Relaxed point defects in AlN (P63mc)

Each is one defect in a periodic cell, named by the atoms that it adds and removes. Nearby atoms may have rearranged, and its site needn't be the most stable one. Unless it was free, the lattice is the bulk crystal's, which may come from another functional.

One N vacancy (Al48N47, charge +3), loosely relaxed in r2SCAN:
95
Lattice="0 0 10.0343 9.292 5.3647 0 0 10.7294 0" pbc="T T T"
N 1.558 2.691 1.891
N 4.638 2.679 1.893
N -0.001 5.373 1.895
N 3.097 5.365 1.875
N 6.18 5.371 1.893
N 1.549 8.035 1.893
N 4.651 8.045 1.895
N 7.732 8.056 1.892
N 3.108 10.734 1.891
N 6.194 10.731 1.873
N 7.74 13.401 1.892
Al 3.1 1.791 2.531
Al 1.562 4.522 2.512
Al 4.592 4.456 2.513
Al 3.132 7.115 2.512
Al 6.188 7.156 2.532
Al 4.697 9.824 2.512
Al 7.727 9.887 2.512
Al 6.155 12.48 2.512
Al 9.289 12.513 2.532
Al 7.39 4.27 2.663
Al 9.291 7.558 2.661
Al 1.896 9.635 2.662
N 3.097 1.791 4.407
N 1.544 4.47 4.392
N 4.645 4.472 4.393
N 7.747 4.476 4.433
N 9.288 7.148 4.431
N 3.093 7.155 4.392
N 6.188 7.155 4.407
N 1.54 9.839 4.431
N 4.64 9.836 4.392
N 7.741 9.834 4.392
N 6.193 12.52 4.392
N 9.289 12.516 4.408
Al 1.583 2.704 5.038
Al 4.649 2.686 5.019
Al 3.095 5.365 5.02
Al 6.155 5.387 5.038
Al 1.546 8.006 5.04
Al 4.638 8.051 5.02
Al 7.703 8.069 5.038
Al 6.192 10.73 5.019
Al 9.289 10.725 5.02
Al 3.131 10.753 5.037
Al 7.741 13.371 5.038
Al 9.29 5.367 5.052
N 1.552 2.699 6.913
N 4.646 2.684 6.911
N 3.095 5.366 6.911
N 6.178 5.363 6.913
N 1.556 8.036 6.915
N 4.642 8.049 6.913
N 7.736 8.063 6.914
N 3.111 10.728 6.912
N 6.193 10.731 6.91
N 9.289 10.73 6.913
N 7.732 13.402 6.913
N 9.29 5.366 7.015
Al 1.617 0.936 7.495
Al 3.109 3.588 7.533
Al 6.185 3.573 7.533
Al 1.549 6.243 7.534
Al 4.629 6.266 7.534
Al 7.673 6.3 7.497
Al 3.103 8.939 7.533
Al 6.179 8.953 7.533
Al 9.29 8.952 7.533
Al 4.66 11.631 7.532
Al 7.739 11.609 7.533
Al 9.29 14.229 7.497
N 1.569 0.907 9.409
N -0.001 3.579 9.422
N 3.093 3.576 9.421
N 6.192 3.578 9.422
Al 9.29 5.366 9.397
N 1.548 6.263 9.422
N 4.648 6.259 9.422
N 7.72 6.273 9.411
N -0.001 8.917 9.412
N 3.097 8.942 9.423
N 6.197 8.941 9.421
N 4.643 11.623 9.42
N 7.743 11.629 9.421
Al 1.544 2.698 10.011
Al 4.638 2.68 10.017
Al 3.096 5.365 10.004
Al 6.181 5.355 10.013
Al 1.562 8.043 10.013
Al 4.651 8.045 10.018
Al 7.745 8.064 10.012
Al 3.108 10.721 10.011
Al 6.193 10.731 10.004
Al 9.29 10.737 10.018
Al 7.726 13.409 10.012

One N vacancy (Al48N47, charge -3), loosely relaxed in r2SCAN:
95
Lattice="0 0 10.0343 9.292 5.3647 0 0 10.7294 0" pbc="T T T"
Al 4.623 2.675 0.002
Al 3.096 5.344 0.007
Al 6.288 5.335 0.05
Al 1.551 8.079 -0.001
Al 6.216 10.736 0.008
Al 9.288 10.753 0.001
Al 1.444 2.581 0.058
Al 7.827 7.975 0.055
Al 7.775 13.544 0.052
Al 9.105 5.484 0.165
N 1.629 2.764 1.938
N 3.082 5.39 1.905
N 1.549 8.062 1.903
N 4.625 8.057 1.898
N 3.105 10.723 1.898
N 6.173 10.728 1.906
N 9.289 10.738 1.906
N 7.712 13.311 1.937
N 4.64 13.407 1.908
N 6.103 5.398 1.956
N 7.677 8.093 1.96
Al 0.054 1.695 2.289
Al 7.813 15.203 2.299
Al 3.081 1.778 2.52
Al 1.548 4.497 2.526
Al 4.611 4.47 2.524
Al 3.089 7.171 2.513
Al 6.168 7.165 2.527
Al 4.634 9.83 2.511
Al 7.731 9.854 2.523
Al 6.174 12.502 2.529
Al 9.289 12.537 2.52
Al 1.452 9.91 2.573
N 7.724 4.466 4.324
N 9.286 7.165 4.323
N 4.615 4.448 4.412
N 1.543 4.486 4.423
N 3.111 7.136 4.416
N 0.013 7.159 4.417
N 6.181 7.157 4.413
N 4.67 9.828 4.413
N 7.747 9.868 4.411
N 3.099 12.5 4.417
N 6.18 12.513 4.426
N 1.623 9.792 4.476
Al 6.193 5.347 4.947
Al 7.759 8.051 4.943
Al 0.013 10.72 4.862
Al 1.524 2.667 4.97
Al 0 5.379 5.025
Al 3.095 5.355 5.034
Al 1.571 8.034 5.032
Al 4.655 8.041 5.03
Al 3.122 10.714 5.031
Al 6.204 10.733 5.033
Al 4.632 13.402 5.027
Al 7.742 13.439 4.977
N 6.177 5.346 6.845
N 9.289 5.367 6.809
N 7.752 8.07 6.843
N 1.538 2.672 6.887
N 0.003 5.38 6.923
N 3.097 5.354 6.936
N 1.566 8.035 6.923
N 4.663 8.037 6.931
N 3.121 10.719 6.919
N 6.206 10.734 6.935
N 4.634 13.402 6.923
N 7.747 13.428 6.894
Al 7.735 6.264 7.433
Al 6.192 3.582 7.526
Al 3.112 8.935 7.545
Al 9.287 8.94 7.523
Al 0.014 8.975 7.521
Al 1.532 11.598 7.516
Al 3.074 3.553 7.559
Al 4.67 6.238 7.554
Al 1.552 6.262 7.558
Al 6.228 8.93 7.554
Al 4.647 11.619 7.558
Al 7.753 11.655 7.557
N 7.634 6.32 9.244
N 3.05 3.546 9.442
N 6.159 3.561 9.403
N 4.661 6.225 9.44
N 1.558 6.269 9.438
N 3.134 8.921 9.425
N 6.236 8.941 9.441
N 0.051 8.969 9.383
N 9.289 8.982 9.399
N 1.567 11.568 9.37
N 4.652 11.612 9.438
N 7.749 11.683 9.44
Al 4.683 8.027 10.032
Al 3.08 10.715 10.03

One N vacancy (Al48N47, charge +1), loosely relaxed in r2SCAN:
95
Lattice="0 0 10.0343 9.292 5.3647 0 0 10.7294 0" pbc="T T T"
N 1.546 2.676 1.893
N 4.646 2.684 1.895
N 3.095 5.368 1.894
N 6.2 5.371 1.891
N 4.643 8.049 1.894
N 7.741 8.038 1.892
N 1.538 8.053 1.89
N 3.089 10.736 1.891
N 6.193 10.728 1.894
N 9.29 10.729 1.894
N 7.749 13.416 1.891
Al 3.101 1.794 2.518
Al 7.687 4.44 2.536
Al 1.547 4.48 2.517
Al 4.638 4.468 2.518
Al 3.1 7.151 2.517
Al 6.186 7.157 2.518
Al 9.29 7.216 2.536
Al 1.602 9.805 2.535
Al 4.65 9.833 2.517
Al 7.741 9.842 2.518
Al 6.187 12.515 2.517
Al 9.29 12.511 2.517
N 3.096 1.79 4.402
N 1.545 4.469 4.403
N 4.645 4.472 4.403
N 7.746 4.475 4.401
N 9.289 7.147 4.402
N 3.092 7.155 4.402
N 6.19 7.155 4.403
N 1.539 9.84 4.401
N 4.641 9.838 4.402
N 7.741 9.834 4.403
N 6.194 12.52 4.403
N 9.289 12.517 4.402
Al 1.556 2.687 5.015
Al 4.646 2.684 5.014
Al 3.095 5.365 5.013
Al 6.184 5.372 5.015
Al 9.289 5.365 5.018
Al 1.545 8.038 5.014
Al 4.641 8.05 5.014
Al 7.731 8.052 5.015
Al 3.102 10.737 5.014
Al 6.193 10.731 5.014
Al 9.29 10.728 5.014
Al 7.743 13.403 5.015
N 1.545 2.682 6.913
N 4.644 2.683 6.913
N 3.095 5.366 6.913
N 6.194 5.366 6.913
N 9.289 5.366 6.918
N 1.546 8.05 6.912
N 4.643 8.048 6.913
N 7.742 8.047 6.913
N 3.094 10.73 6.912
N 6.193 10.731 6.913
N 9.291 10.73 6.913
N 7.742 13.415 6.913
Al 1.552 0.898 7.519
Al 3.097 3.579 7.529
Al 6.191 3.577 7.529
Al 1.548 6.258 7.529
Al 4.642 6.261 7.529
Al 7.736 6.263 7.519
Al -0.001 8.937 7.519
Al 3.097 8.941 7.529
Al 6.191 8.944 7.529
Al 9.29 8.945 7.529
Al 4.646 11.625 7.529
Al 7.742 11.623 7.529
N 1.551 0.898 9.426
N 3.096 3.578 9.42
N 6.194 3.578 9.419
N 1.547 6.261 9.42
N 4.647 6.26 9.42
N 7.739 6.261 9.426
N 3.097 8.943 9.42
N 6.195 8.941 9.42
N 9.291 8.942 9.42
N 4.645 11.625 9.42
N 7.742 11.626 9.42
N 9.29 14.305 9.426
Al 9.291 5.367 9.919
Al 1.548 2.693 10.022
Al 4.643 2.683 10.026
Al 3.096 5.367 10.024
Al 6.185 5.361 10.022
Al 1.555 8.044 10.02
Al 4.646 8.047 10.025
Al 7.741 8.057 10.022
Al 3.104 10.727 10.021
Al 6.193 10.73 10.025
Al 9.291 10.732 10.025
Al 7.734 13.408 10.021

One N vacancy (Al48N47, charge -1), relaxed in r2SCAN:
95
Lattice="0 0 10.0343 9.292 5.3647 0 0 10.7294 0" pbc="T T T"
Al 0.004 0.237 0.025
Al 1.519 2.658 0.01
Al -0.001 5.373 0.002
Al 7.772 8.023 0.008
Al 1.543 8.081 0.01
Al 6.2 10.729 0
Al 7.745 13.445 0.013
N 1.611 2.744 1.906
N 6.284 5.349 1.907
N 3.132 5.374 1.898
N 1.562 8.009 1.896
N 4.64 8.04 1.896
N 7.684 8.101 1.905
N 3.004 10.713 1.906
N 6.156 10.728 1.9
N 9.289 10.736 1.904
N 4.647 13.404 1.896
N 7.721 13.37 1.899
Al 0.003 1.778 2.271
Al 3.088 1.787 2.512
Al 1.566 4.497 2.516
Al 4.683 4.463 2.51
Al 3.104 7.149 2.521
Al 6.2 7.15 2.512
Al 4.603 9.827 2.509
Al 7.725 9.855 2.516
Al 6.181 12.509 2.521
Al 9.289 12.531 2.526
Al 1.404 9.774 2.588
Al 7.873 15.132 2.595
N 9.29 7.112 4.273
N 1.541 4.474 4.401
N 4.629 4.459 4.4
N 3.093 7.143 4.418
N 6.182 7.139 4.399
N 4.656 9.823 4.398
N 7.746 9.836 4.402
N 3.104 12.502 4.399
N 6.191 12.505 4.419
N 9.288 12.519 4.425
N 1.589 9.806 4.473
N 7.69 15.167 4.479
Al 1.529 2.661 4.944
Al 7.759 8.024 4.945
Al 9.287 16.066 4.945
Al 3.087 5.355 5.016
Al 6.166 5.354 5.018
Al 4.646 8.04 5.014
Al 3.118 10.717 5.012
Al 6.198 10.717 5.015
Al 9.29 10.728 5.014
Al 4.64 13.403 5.014
Al 1.55 8.035 5.053
Al 7.734 13.398 5.056
N 1.538 2.684 6.856
N 4.638 2.679 6.917
N 3.085 5.366 6.918
N 6.166 5.361 6.907
N 9.29 5.378 6.869
N 4.649 8.045 6.916
N 7.751 8.048 6.857
N 3.121 10.724 6.901
N 6.203 10.73 6.918
N 9.29 10.735 6.914
N 1.539 8.056 6.955
N 7.748 13.419 6.959
Al -0.001 3.572 7.51
Al 3.078 3.57 7.527
Al 6.183 3.581 7.54
Al 1.54 6.263 7.548
Al 4.638 6.258 7.542
Al 7.73 6.261 7.477
Al 3.105 8.947 7.539
Al 6.211 8.934 7.525
Al 1.561 11.626 7.474
Al 4.65 11.62 7.541
Al 7.749 11.626 7.55
Al 9.291 14.353 7.574
N 7.676 6.278 9.331
N 1.62 11.645 9.327
N 0 3.596 9.398
N 3.08 3.581 9.417
N 6.182 3.578 9.425
N 1.542 6.28 9.433
N 4.642 6.257 9.431
N 3.109 8.942 9.425
N 6.212 8.942 9.415
N 4.652 11.621 9.432
N 7.748 11.644 9.434
N -0.001 9.051 9.494
Al 4.632 2.684 10.029
Al 3.091 5.368 10.032
Al 6.206 5.365 10.027
Al 4.659 8.049 10.028
Al 3.085 10.731 10.025

One N vacancy (Al48N47, charge +2, atomic moments summing to 0.3 μB), loosely relaxed in r2SCAN:
95
Lattice="0 0 10.0343 9.292 5.3647 0 0 10.7294 0" pbc="T T T"
N 1.553 2.682 1.892
N 4.643 2.683 1.894
N 3.095 5.366 1.885
N 6.191 5.371 1.891
N 1.542 8.044 1.892
N 4.645 8.047 1.894
N 7.736 8.046 1.891
N 3.097 10.736 1.892
N 6.193 10.73 1.885
N 9.29 10.732 1.894
N 7.746 13.408 1.892
Al 3.104 1.794 2.525
Al 1.553 4.498 2.516
Al 4.617 4.463 2.516
Al 3.115 7.135 2.516
Al 6.184 7.159 2.524
Al 4.67 9.828 2.516
Al 7.735 9.863 2.516
Al 6.172 12.499 2.516
Al 9.29 12.508 2.525
Al 7.557 4.366 2.593
Al 9.29 7.365 2.592
Al 1.73 9.73 2.593
N 3.096 1.79 4.405
N 1.545 4.47 4.399
N 4.645 4.472 4.399
N 7.745 4.474 4.419
N 9.289 7.149 4.418
N 3.093 7.155 4.398
N 6.19 7.155 4.404
N 1.541 9.839 4.419
N 4.641 9.837 4.398
N 7.741 9.834 4.398
N 6.193 12.52 4.399
N 9.289 12.517 4.405
Al 1.569 2.697 5.027
Al 4.647 2.685 5.017
Al 3.095 5.366 5.015
Al 6.17 5.379 5.027
Al 9.289 5.366 5.033
Al 1.546 8.022 5.028
Al 4.64 8.05 5.016
Al 7.718 8.061 5.027
Al 3.118 10.743 5.027
Al 6.193 10.73 5.014
Al 9.29 10.726 5.017
Al 7.741 13.387 5.028
N 1.549 2.69 6.915
N 4.644 2.684 6.913
N 3.095 5.366 6.91
N 6.186 5.365 6.915
N 1.551 8.043 6.915
N 4.643 8.049 6.912
N 7.739 8.055 6.915
N 3.102 10.73 6.915
N 6.193 10.731 6.91
N 9.29 10.73 6.913
N 7.737 13.408 6.915
N 9.29 5.366 6.951
Al 1.577 0.913 7.502
Al 3.104 3.584 7.531
Al 6.188 3.575 7.53
Al 1.548 6.251 7.531
Al 4.635 6.264 7.53
Al 7.712 6.277 7.502
Al 3.101 8.94 7.53
Al 6.185 8.949 7.53
Al 9.29 8.948 7.53
Al 4.654 11.628 7.531
Al 7.74 11.615 7.531
Al 9.29 14.273 7.502
N 1.564 0.904 9.417
N -0.001 3.576 9.422
N 3.096 3.577 9.421
N 6.195 3.579 9.421
N 1.547 6.261 9.421
N 4.646 6.261 9.42
N 7.727 6.269 9.417
N 3.095 8.943 9.421
N 6.194 8.941 9.42
N 4.644 11.625 9.421
N 7.744 11.626 9.421
N 9.291 14.29 9.418
Al -0.001 0.001 9.673
Al 1.548 2.7 10.017
Al 4.642 2.682 10.023
Al 3.096 5.366 10.015
Al 6.178 5.358 10.017
Al 1.561 8.039 10.018
Al 4.646 8.047 10.022
Al 7.741 8.065 10.017
Al 3.111 10.723 10.018
Al 6.193 10.73 10.015
Al 9.29 10.733 10.023
Al 7.728 13.404 10.018

One N vacancy (Al48N47, charge -2, atomic moments summing to 0.3 μB), loosely relaxed in r2SCAN:
95
Lattice="0 0 10.0343 9.292 5.3647 0 0 10.7294 0" pbc="T T T"
Al 1.504 2.636 0.022
Al 4.634 2.681 0.004
Al 6.264 5.345 0.036
Al 3.102 5.356 0.002
Al 7.769 8.023 0.014
Al 3.07 10.719 0.004
Al 6.201 10.743 0.003
Al 9.287 10.749 -0.001
Al 7.766 13.502 0.035
Al 9.1 5.367 0.122
N 1.601 2.746 1.904
N 4.636 2.676 1.907
N 0.003 5.371 1.901
N 3.083 5.392 1.901
N 6.116 5.387 1.937
N 7.738 8.038 1.923
N 1.538 8.09 1.903
N 4.641 8.054 1.897
N 3.114 10.722 1.897
N 6.187 10.708 1.902
N 7.71 13.311 1.922
Al 7.795 15.194 2.297
Al 0.092 1.679 2.424
Al 3.075 1.775 2.518
Al 1.548 4.491 2.521
Al 4.617 4.47 2.522
Al 3.088 7.18 2.512
Al 6.187 7.153 2.519
Al 4.639 9.828 2.516
Al 7.751 9.828 2.515
Al 6.174 12.492 2.524
Al 9.288 12.534 2.517
Al 1.475 9.943 2.584
N 7.744 4.477 4.312
N 1.548 4.48 4.418
N 4.628 4.456 4.409
N 3.11 7.142 4.408
N 0.013 7.155 4.41
N 6.191 7.164 4.407
N 9.288 7.184 4.383
N 4.661 9.834 4.415
N 7.746 9.858 4.404
N 3.095 12.508 4.417
N 6.182 12.516 4.415
N 1.612 9.8 4.481
Al 0.018 10.73 4.903
Al 1.536 2.678 5.005
Al 4.637 2.677 5.019
Al 0.001 5.375 5.019
Al 3.1 5.36 5.023
Al 6.204 5.354 4.951
Al 1.568 8.033 5.027
Al 4.652 8.045 5.021
Al 7.751 8.06 4.978
Al 3.116 10.724 5.042
Al 6.201 10.736 5.022
Al 7.746 13.438 4.964
N 9.282 5.366 6.841
N 1.539 2.673 6.917
N 4.637 2.678 6.917
N 0 5.376 6.921
N 3.098 5.358 6.925
N 6.188 5.354 6.857
N 1.564 8.033 6.917
N 4.657 8.042 6.923
N 7.743 8.071 6.873
N 3.104 10.727 6.939
N 6.199 10.738 6.925
N 7.742 13.427 6.879
Al 3.086 3.564 7.546
Al 6.194 3.582 7.52
Al 4.664 6.244 7.541
Al 7.736 6.268 7.462
Al 3.105 8.934 7.542
Al 6.21 8.942 7.542
Al 9.285 8.944 7.531
Al 0.009 8.957 7.503
Al 1.519 11.6 7.542
Al 7.746 11.652 7.542
Al 1.552 6.261 7.55
Al 4.645 11.625 7.552
N 7.671 6.322 9.297
N 3.073 3.559 9.43
N 6.171 3.567 9.403
N 4.663 6.237 9.429
N 1.558 6.265 9.435
N 0.037 8.936 9.363
N 3.119 8.928 9.425
N 6.211 8.953 9.43
N 9.288 8.963 9.417
N 1.51 11.578 9.427
N 4.636 11.62 9.436
N 7.743 11.664 9.428
Al 4.667 8.034 10.03
Al 1.546 8.071 10.031

One N vacancy (Al48N47, charge -4, atomic moments summing to 0.3 μB), loosely relaxed in r2SCAN:
95
Lattice="0 0 10.0343 9.292 5.3647 0 0 10.7294 0" pbc="T T T"
Al 4.622 2.67 0.007
Al 3.101 5.35 0.012
Al 4.681 8.028 0.004
Al 1.533 8.107 0.016
Al 3.04 10.714 0.016
Al 6.211 10.734 0.012
Al 9.291 10.758 0.005
Al 1.441 2.577 0.065
Al 6.319 5.328 0.058
Al 7.84 7.958 0.06
Al 7.781 13.559 0.062
Al 9.197 5.422 0.2
N 1.613 2.749 1.949
N 4.642 2.681 1.911
N 3.086 5.378 1.908
N 1.557 8.01 1.916
N 4.629 8.057 1.905
N 3.137 10.741 1.914
N 6.18 10.732 1.908
N 9.29 10.733 1.91
N 7.718 13.327 1.949
N 6.101 5.397 1.954
N 7.669 8.11 1.956
Al 0.008 1.651 2.321
Al 7.859 15.262 2.321
Al 1.405 9.922 2.441
Al 3.081 1.782 2.525
Al 1.547 4.488 2.527
Al 4.618 4.469 2.526
Al 3.095 7.159 2.518
Al 6.182 7.158 2.53
Al 4.641 9.834 2.516
Al 7.732 9.858 2.526
Al 6.179 12.509 2.527
Al 9.288 12.533 2.525
N 4.609 4.449 4.419
N 7.692 4.445 4.357
N 1.544 4.5 4.425
N 3.119 7.135 4.418
N 0.006 7.157 4.422
N 6.185 7.157 4.422
N 9.287 7.208 4.358
N 1.615 9.795 4.408
N 4.672 9.823 4.417
N 7.741 9.875 4.419
N 3.095 12.507 4.422
N 6.166 12.505 4.425
Al 0.001 10.728 4.785
Al 1.524 2.685 4.977
Al 4.627 2.672 5.03
Al 6.19 5.342 4.962
Al 3.093 5.361 5.041
Al 4.656 8.04 5.034
Al 1.571 8.051 5
Al 7.759 8.06 4.961
Al 3.105 10.706 5
Al 6.195 10.733 5.04
Al 9.289 10.748 5.031
Al 7.728 13.431 4.978
N 0 0 6.772
N 1.541 2.691 6.884
N 4.63 2.673 6.928
N 6.177 5.348 6.861
N 0 5.383 6.93
N 3.099 5.359 6.944
N 1.571 8.037 6.894
N 4.663 8.038 6.936
N 7.748 8.071 6.859
N 3.118 10.715 6.894
N 6.201 10.731 6.943
N 7.734 13.415 6.884
Al 7.752 6.255 7.44
Al 6.193 3.579 7.53
Al 3.105 8.938 7.538
Al 9.289 8.941 7.529
Al 0.008 8.968 7.481
Al 1.53 11.605 7.481
Al 3.073 3.556 7.57
Al 4.673 6.24 7.566
Al 1.551 6.275 7.56
Al 6.225 8.928 7.566
Al 4.634 11.614 7.562
Al 7.748 11.656 7.57
N 7.675 6.3 9.255
N 0.035 8.922 9.317
N 1.587 11.606 9.317
N 0 3.621 9.405
N 6.156 3.556 9.405
N 4.673 6.226 9.448
N 1.564 6.277 9.44
N 3.132 8.921 9.421
N 6.238 8.935 9.448
N 4.64 11.603 9.442
N 3.053 3.551 9.452
N 7.744 11.678 9.45

One Al vacancy (Al47N48, charge -3), relaxed in r2SCAN:
95
Lattice="0 0 10.0343 9.292 5.3647 0 0 10.7294 0" pbc="T T T"
Al 3.098 5.367 0.001
Al 6.196 10.731 0.001
N 1.548 2.699 1.898
N 4.635 2.677 1.897
N 0.001 5.378 1.897
N 3.098 5.366 1.908
N 6.182 5.358 1.898
N 1.563 8.042 1.899
N 4.657 8.041 1.897
N 7.746 8.064 1.9
N 3.111 10.721 1.898
N 6.195 10.73 1.908
N 7.731 13.406 1.899
N 0 0.001 2.199
Al 0.001 1.765 2.502
Al 3.078 1.777 2.5
Al 1.544 4.473 2.508
Al 4.648 4.467 2.507
Al 7.764 4.484 2.501
Al 6.214 7.143 2.501
Al 0 7.176 2.502
Al 3.101 7.157 2.509
Al 1.528 9.848 2.502
Al 4.645 9.831 2.508
Al 7.748 9.838 2.508
Al 6.191 12.522 2.507
N 0 1.838 4.417
N 3.091 1.785 4.399
N 7.7 4.446 4.416
N 1.547 4.489 4.401
N 4.631 4.463 4.4
N 3.111 7.147 4.401
N -0.001 7.161 4.401
N 6.201 7.15 4.4
N 1.59 9.812 4.417
N 4.66 9.827 4.4
N 7.744 9.852 4.4
N 6.179 12.511 4.4
Al 9.291 5.365 4.918
Al 1.54 2.693 5.014
Al 4.636 2.677 5.017
Al -0.001 5.378 5.017
Al 3.097 5.366 5.019
Al 6.191 5.353 5.014
Al 4.656 8.042 5.017
Al 1.561 8.052 5.015
Al 7.752 8.057 5.015
Al 3.101 10.718 5.014
Al 6.195 10.73 5.019
Al 7.73 13.416 5.014
N 0.001 0.002 6.854
N 1.546 2.703 6.892
N 4.638 2.679 6.916
N 0 5.376 6.916
N 3.097 5.366 6.914
N 6.179 5.355 6.892
N 1.566 8.042 6.893
N 4.655 8.043 6.916
N 7.746 8.067 6.894
N 3.113 10.719 6.892
N 6.194 10.731 6.913
N 7.726 13.405 6.893
Al 0.001 3.573 7.533
Al 6.2 3.581 7.533
Al 1.549 6.275 7.55
Al 3.094 8.945 7.533
Al 6.208 8.935 7.55
Al 1.535 0.887 7.561
Al 3.086 3.57 7.55
Al 4.659 6.253 7.55
Al 7.759 6.251 7.561
Al 0 8.961 7.562
Al 4.634 11.618 7.55
Al 7.744 11.639 7.55
N 1.733 1.001 9.339
N 7.565 6.364 9.34
N 0.002 8.735 9.34
N 0 3.593 9.419
N 3.11 3.607 9.432
N 6.182 3.569 9.419
N 1.569 6.236 9.431
N 4.618 6.256 9.432
N 3.113 8.935 9.419
N 6.185 8.971 9.431
N 4.679 11.62 9.431
N 7.727 11.602 9.432
Al 1.545 2.645 10.01
Al 4.638 2.678 10.019
Al 0.001 5.376 10.019
Al 6.232 5.38 10.01
Al 4.656 8.043 10.019
Al 7.748 8.009 10.011
Al 1.519 8.072 10.011
Al 3.063 10.747 10.01
Al 7.776 13.438 10.01

One Al vacancy (Al47N48, charge -2, atomic moments summing to 0.7 μB), loosely relaxed in r2SCAN:
95
Lattice="0 0 10.0343 9.292 5.3647 0 0 10.7294 0" pbc="T T T"
Al 3.098 5.374 0.001
Al 6.198 10.725 0.001
N 1.549 2.698 1.898
N 4.637 2.676 1.897
N 0.002 5.376 1.897
N 3.099 5.367 1.904
N 6.188 5.355 1.9
N 1.563 8.044 1.905
N 4.658 8.041 1.898
N 7.75 8.056 1.899
N 3.11 10.721 1.899
N 6.197 10.726 1.904
N 7.729 13.405 1.905
N 0.005 10.726 2.152
Al 0.007 1.76 2.503
Al 3.08 1.778 2.504
Al 1.547 4.474 2.51
Al 4.646 4.465 2.511
Al 6.213 7.142 2.506
Al 0 7.172 2.507
Al 3.102 7.155 2.513
Al 1.531 9.849 2.508
Al 4.647 9.831 2.511
Al 7.749 9.836 2.51
Al 6.188 12.516 2.512
Al 7.768 15.21 2.507
N 0 1.831 4.415
N 3.092 1.786 4.4
N 7.706 4.45 4.419
N 1.547 4.485 4.401
N 4.634 4.463 4.402
N 3.107 7.147 4.404
N 6.198 7.15 4.402
N 1.587 9.813 4.419
N 4.657 9.828 4.402
N 7.743 9.847 4.402
N 6.182 12.51 4.403
N 9.29 12.523 4.403
Al 0.002 10.729 4.922
Al 1.543 2.691 5.01
Al 4.637 2.677 5.014
Al -0.001 5.373 5.014
Al 3.096 5.365 5.016
Al 6.19 5.355 5.012
Al 1.557 8.049 5.015
Al 4.653 8.043 5.015
Al 7.75 8.054 5.012
Al 3.102 10.721 5.012
Al 6.194 10.728 5.016
Al 7.732 13.413 5.013
N 0.006 0.007 6.859
N 1.547 2.7 6.895
N 4.637 2.678 6.915
N -0.001 5.374 6.915
N 3.095 5.367 6.913
N 6.182 5.357 6.899
N 1.558 8.045 6.902
N 4.651 8.045 6.916
N 7.745 8.061 6.899
N 3.109 10.723 6.898
N 6.194 10.729 6.913
N 7.729 13.408 6.899
Al 1.539 0.893 7.545
Al 0.002 3.576 7.531
Al 3.088 3.574 7.543
Al 6.194 3.577 7.531
Al 7.76 6.249 7.527
Al 1.548 6.273 7.543
Al 4.652 6.255 7.542
Al 3.094 8.946 7.533
Al 6.204 8.937 7.542
Al 4.637 11.618 7.544
Al 7.742 11.634 7.542
Al 9.288 14.331 7.534
N 1.733 1.009 9.339
N 7.567 6.355 9.334
N 9.279 14.119 9.349
N 0.007 3.591 9.419
N 3.109 3.608 9.427
N 6.179 3.569 9.418
N 1.561 6.258 9.428
N 4.631 6.26 9.427
N 3.11 8.943 9.421
N 6.196 8.953 9.427
N 4.671 11.618 9.428
N 7.731 11.608 9.427
Al 1.551 2.666 10.021
Al 4.634 2.677 10.024
Al 0.002 5.376 10.024
Al 6.211 5.36 10.027
Al 4.653 8.047 10.025
Al 7.764 8.028 10.026
Al 1.538 8.077 10.032
Al 3.073 10.743 10.023
Al 7.743 13.424 10.031

One interstitial N atom (Al48N49, charge +1, atomic moments summing to 1.4 μB), loosely relaxed in r2SCAN:
97
Lattice="0 0 10.0343 9.292 5.3647 0 0 10.7294 0" pbc="T T T"
N 0.446 10.48 1.449
N 1.544 2.676 1.896
N 3.098 5.349 1.875
N 0.012 5.375 1.887
N 6.134 5.368 1.894
N 1.597 7.98 1.877
N 4.663 8.046 1.889
N 7.719 8.11 1.894
N 3.188 10.734 1.877
N 6.216 10.749 1.875
N 4.651 13.41 1.886
N 7.753 13.433 1.896
N 8.89 5.604 2.279
Al 1.561 4.491 2.504
Al 4.606 4.457 2.511
Al 3.141 7.111 2.504
Al 0.015 7.157 2.513
Al 6.198 7.16 2.521
Al 1.801 9.699 2.514
Al 4.712 9.831 2.504
Al 7.742 9.889 2.51
Al 3.11 12.514 2.513
Al 6.19 12.509 2.504
Al 7.507 4.387 2.64
Al 9.255 7.411 2.639
N 3.103 1.791 4.395
N 1.56 4.484 4.389
N 4.646 4.471 4.398
N 0.008 7.161 4.395
N 3.115 7.154 4.387
N 6.21 7.153 4.409
N 1.554 9.84 4.36
N 4.662 9.833 4.387
N 7.751 9.849 4.398
N 6.196 12.514 4.389
N 0.008 1.842 4.476
N 7.708 4.45 4.477
Al 1.581 2.713 5.026
Al 0.012 5.372 5.005
Al 3.106 5.372 5.01
Al 6.171 5.375 5.046
Al 9.289 5.376 4.994
Al 1.564 8.038 4.996
Al 4.657 8.05 5.008
Al 7.731 8.077 5.046
Al 3.12 10.734 4.995
Al 6.201 10.732 5.01
Al 4.654 13.413 5.006
Al 7.74 13.382 5.027
N 1.576 2.707 6.905
N 0.015 5.365 6.903
N 3.115 5.367 6.906
N 6.198 5.37 6.928
N 1.575 8.039 6.882
N 4.662 8.048 6.906
N 7.75 8.057 6.928
N 0.02 10.728 6.931
N 3.126 10.726 6.881
N 6.21 10.728 6.905
N 4.663 13.414 6.904
N 7.744 13.391 6.905
Al 0.019 3.582 7.528
Al 3.125 3.585 7.531
Al 1.567 6.251 7.517
Al 4.651 6.267 7.534
Al 7.736 6.273 7.513
Al 0.015 8.893 7.465
Al 3.116 8.942 7.512
Al 6.2 8.948 7.534
Al 4.67 11.627 7.517
Al 7.759 11.61 7.531
Al 1.606 11.65 7.465
Al 6.209 14.303 7.528
N 0.023 8.877 9.337
N 1.625 11.651 9.337
N 0.02 3.571 9.416
N 3.119 3.575 9.419
N 1.57 6.247 9.403
N 4.666 6.261 9.419
N 7.771 6.253 9.414
N 3.112 8.943 9.406
N 6.212 8.937 9.418
N 4.677 11.626 9.403
N 7.765 11.621 9.419
N 6.218 14.307 9.416
Al 0.073 10.697 9.648
Al 1.566 2.682 10.01
Al 0.02 5.362 10.016
Al 3.116 5.36 10.011
Al 6.208 5.359 10.023
Al 1.575 8.024 9.999
Al 4.662 8.048 10.019
Al 7.764 8.054 10.023
Al 3.139 10.733 9.999
Al 6.218 10.729 10.011
Al 4.666 13.41 10.016
Al 7.76 13.411 10.01
